NiAlPSe (R3m)

NiAlPSe was built from ZnAlPSe (R3m; itself a constructed crystal) by replacing Zn by Ni.

Method
r2SCAN: meta-GGA DFT (our DFT code), gave the structure
HSE06: hybrid DFT (our DFT code), relaxed for itself
PBEsol: plane-wave DFT (our DFT code), relaxed for itself

Computing times, on virtual CPUs of a shared AMD EPYC server
Method | k-points | One run
r2SCAN (our DFT code) | 12×12×12 | 82 s on 1 CPU
r2SCAN (VASP) | 12×12×12 | not given
PBEsol (our DFT code) | 12×12×12 | 47 s on 1 CPU
TPSS (VASP) | 12×12×12 | not given
HSE06 (our DFT code) | 11×11×11 | 55 s on 8 CPUs
One run is the wall time to compute the 4-atom cell from scratch, at fixed geometry with those k-points, plus any analysis of its bands, orbitals and charges, which differs between methods.

The properties listed below are for a state with no moment on Ni. The formation energy's elemental references include orthorhombic P. HSE06 tends to make a metal's bands too wide and its moments too large, so a GGA is often nearer to measurement. The density of states is a broadened average over interpolated bands, and can be 20% or more from the value at the Fermi level itself.

Structure
The crystal is trigonal (R3m). Its primitive cell in JSON:
{"lattice_angstrom": [[-3.8526, 0.0, 0.0], [1.9263, -3.3365, 0.0], [1.9263, 1.1122, 6.0653]], "species": ["Al", "P", "Ni", "Se"], "fractional": [[0.0191, 0.5095, 0.5286], [0.767, 0.8835, 0.6505], [0.0106, 0.0053, 0.0159], [0.747, 0.3735, 0.1205]]}

Stability
At 0 K, r2SCAN finds no imaginary vibration at the zone centre.

Properties
Formation energy (eV/atom): r2SCAN gives −0.425, HSE06 gives −0.378, PBEsol gives −0.333
Volume per atom (Å³): r2SCAN gives 19.49, HSE06 gives 19.20, PBEsol gives 19.17
Bulk modulus (GPa): PBEsol gives 88
Density of states at E_F (states/eV per atom): r2SCAN gives 0.82, HSE06 gives 0.44, PBEsol gives 0.78
Shear modulus (GPa): PBEsol gives 17
Debye temperature from elasticity (K): PBEsol gives 252

It has no band gap in r2SCAN. It has none in HSE06 either. RPA@r2SCAN in the program VASP has no result, as it didn't converge within the allowed steps.